Relaxed structures: P-3m1 SrMg2Sb2(0001) on P63/mmc WS2(0001)

4 cells of SrMg2Sb2(0001) on 9 of WS2(0001), with [1-210] along [11-20]; the film is strained by +0.8% and +0.8% in the plane and −0.4% along its normal. The learned potential PET-MAD placed the film on the substrate, for up to three pairs of terminations. DFT then relaxed up to 6 Å on each side of the interface, with the rest of the substrate held and the rest of the film rigid, and the same atoms of each slab alone.

The interface (24 Mg, 72 S, 24 Sb, 12 Sr and 36 W atoms), relaxed in r2SCAN+rVV10:
168
Lattice="9.5022 0 0 -4.7511 8.2292 0 0 0 60.48" pbc="T T F"
S 1.585 0.913 7.585
S 4.752 0.913 7.585
S 7.92 0.913 7.585
S 0.001 3.656 7.585
S 3.169 3.656 7.585
S 6.336 3.656 7.585
S -1.583 6.399 7.585
S 1.585 6.399 7.585
S 4.752 6.399 7.585
W -0.001 1.827 9.147
W 3.167 1.827 9.147
W 6.334 1.827 9.147
W -1.584 4.57 9.147
W 1.583 4.57 9.147
W 4.751 4.57 9.147
W -3.168 7.314 9.147
W 0 7.314 9.147
W 3.167 7.314 9.147
S 1.584 0.914 10.709
S 4.751 0.914 10.709
S 7.919 0.914 10.709
S 0 3.657 10.709
S 3.168 3.657 10.709
S 6.335 3.657 10.709
S -1.584 6.4 10.709
S 1.584 6.4 10.709
S 4.751 6.4 10.709
S 0 1.829 13.762
S 3.167 1.829 13.762
S 6.335 1.829 13.762
S -1.584 4.572 13.762
S 1.584 4.572 13.762
S 4.751 4.572 13.762
S -3.167 7.315 13.762
S 0 7.315 13.762
S 3.167 7.315 13.762
W 1.584 0.914 15.324
W 4.751 0.914 15.324
W 7.918 0.914 15.324
W 0 3.657 15.324
W 3.167 3.657 15.324
W 6.335 3.657 15.324
W -1.584 6.401 15.324
W 1.584 6.401 15.324
W 4.751 6.401 15.324
S 0 1.829 16.885
S 3.167 1.829 16.885
S 6.335 1.829 16.885
S -1.584 4.572 16.885
S 1.584 4.572 16.885
S 4.751 4.572 16.885
S -3.167 7.315 16.885
S 0 7.315 16.885
S 3.167 7.315 16.885
S 1.584 0.914 19.972
S 4.751 0.914 19.972
S 7.918 0.914 19.972
S 0 3.657 19.972
S 3.167 3.657 19.972
S 6.335 3.657 19.972
S -1.584 6.401 19.972
S 1.584 6.401 19.972
S 4.751 6.401 19.972
W 0 1.829 21.533
W 3.167 1.829 21.533
W 6.335 1.829 21.533
W -1.584 4.572 21.533
W 1.584 4.572 21.533
W 4.751 4.572 21.533
W -3.167 7.315 21.533
W 0 7.315 21.533
W 3.167 7.315 21.533
S 1.584 0.914 23.095
S 4.751 0.914 23.095
S 7.918 0.914 23.095
S 0 3.657 23.095
S 3.167 3.657 23.095
S 6.335 3.657 23.095
S -1.584 6.401 23.095
S 1.584 6.401 23.095
S 4.751 6.401 23.095
S -0.013 1.822 26.137
S 3.174 1.822 26.137
S 1.581 4.582 26.137
S 6.332 1.837 26.18
S -1.603 4.58 26.188
S 4.765 4.58 26.188
S -3.17 7.294 26.189
S -0.011 7.309 26.18
S 3.173 7.309 26.181
W 1.581 0.924 27.699
W 4.745 0.915 27.731
W 7.919 0.915 27.731
W 0.007 3.651 27.699
W 3.156 3.651 27.699
W 1.581 6.395 27.73
W 6.332 3.649 27.764
W -1.58 6.402 27.765
W 4.742 6.402 27.765
S 0.009 1.834 29.268
S 3.153 1.834 29.268
S 6.332 1.81 29.32
S -1.557 4.553 29.317
S 1.581 4.557 29.268
S 4.719 4.553 29.317
S -3.17 7.347 29.317
S 0.013 7.322 29.32
S 3.149 7.322 29.32
Mg -0.833 4.128 32.047
Mg 3.995 4.127 32.046
Mg -3.169 8.176 32.044
Mg 1.583 8.219 32.022
Sb 3.963 1.359 32.726
Sb 8.706 1.36 32.731
Sb 1.582 5.48 32.731
Sb 6.333 5.477 32.826
Sr 1.582 2.733 34.792
Sr 6.332 2.723 34.812
Sr -0.785 6.854 34.812
Sr 3.947 6.854 34.812
Sb -0.794 4.105 36.807
Sb 3.957 4.105 36.807
Sb -3.17 8.22 36.807
Sb 1.582 8.22 36.807
Mg 3.957 1.363 37.695
Mg 8.708 1.363 37.695
Mg 1.582 5.477 37.695
Mg 6.333 5.477 37.695
Mg -0.794 4.106 39.704
Mg 3.957 4.106 39.704
Mg -3.169 8.22 39.704
Mg 1.582 8.22 39.704
Sb 3.957 1.362 40.593
Sb 8.708 1.362 40.593
Sb 1.581 5.477 40.593
Sb 6.333 5.477 40.593
Sr 1.582 2.734 42.595
Sr 6.333 2.734 42.595
Sr -0.794 6.848 42.595
Sr 3.957 6.848 42.595
Sb -0.794 4.105 44.597
Sb 3.957 4.105 44.597
Sb -3.17 8.22 44.597
Sb 1.582 8.22 44.597
Mg 3.957 1.363 45.486
Mg 8.708 1.363 45.486
Mg 1.582 5.477 45.486
Mg 6.333 5.477 45.486
Mg -0.794 4.106 47.495
Mg 3.957 4.106 47.495
Mg -3.169 8.22 47.495
Mg 1.582 8.22 47.495
Sb 3.957 1.362 48.383
Sb 8.708 1.362 48.383
Sb 1.581 5.477 48.383
Sb 6.333 5.477 48.383
Sr 1.581 2.737 50.359
Sr 6.332 2.737 50.359
Sr -0.795 6.852 50.359
Sr 3.956 6.852 50.359
Sb -0.797 4.105 52.455
Sb 3.954 4.105 52.455
Sb -3.172 8.22 52.455
Sb 1.579 8.22 52.455
Mg 3.952 1.361 52.989
Mg 8.703 1.361 52.989
Mg 1.576 5.476 52.989
Mg 6.327 5.476 52.989

The strained slab of P-3m1 SrMg2Sb2(0001) alone (24 Mg, 24 Sb and 12 Sr atoms), relaxed in r2SCAN+rVV10:
60
Lattice="9.5022 0 0 -4.7511 8.2292 0 0 0 34.56" pbc="T T F"
Mg -0.798 4.105 6.886
Mg 3.953 4.105 6.886
Mg -3.173 8.22 6.886
Mg 1.578 8.22 6.886
Sb 3.955 1.361 7.421
Sb 8.706 1.361 7.421
Sb 1.58 5.476 7.421
Sb 6.331 5.476 7.421
Sr 1.581 2.729 9.516
Sr 6.332 2.729 9.516
Sr -0.794 6.844 9.516
Sr 3.957 6.844 9.516
Sb -0.795 4.1 11.492
Sb 3.957 4.1 11.492
Sb -3.17 8.215 11.492
Sb 1.581 8.215 11.492
Mg 3.957 1.357 12.38
Mg 8.708 1.357 12.38
Mg 1.581 5.472 12.38
Mg 6.332 5.472 12.38
Mg -0.795 4.1 14.39
Mg 3.957 4.1 14.39
Mg -3.17 8.215 14.39
Mg 1.581 8.215 14.39
Sb 3.957 1.357 15.278
Sb 8.708 1.357 15.278
Sb 1.581 5.472 15.278
Sb 6.332 5.472 15.278
Sr 1.581 2.729 17.28
Sr 6.332 2.729 17.28
Sr -0.794 6.843 17.28
Sr 3.957 6.843 17.28
Sb -0.795 4.1 19.282
Sb 3.957 4.1 19.282
Sb -3.17 8.215 19.282
Sb 1.581 8.215 19.282
Mg 3.957 1.357 20.171
Mg 8.708 1.357 20.171
Mg 1.581 5.472 20.171
Mg 6.332 5.472 20.171
Mg -0.795 4.1 22.18
Mg 3.957 4.1 22.18
Mg -3.17 8.215 22.18
Mg 1.581 8.215 22.18
Sb 3.957 1.357 23.069
Sb 8.708 1.357 23.069
Sb 1.581 5.472 23.069
Sb 6.332 5.472 23.069
Sr 1.58 2.732 25.044
Sr 6.331 2.732 25.044
Sr -0.795 6.846 25.044
Sr 3.956 6.846 25.044
Sb -0.797 4.1 27.14
Sb 3.954 4.1 27.14
Sb -3.173 8.214 27.14
Sb 1.578 8.214 27.14
Mg 3.951 1.356 27.674
Mg 8.702 1.356 27.674
Mg 1.576 5.471 27.674
Mg 6.327 5.471 27.674
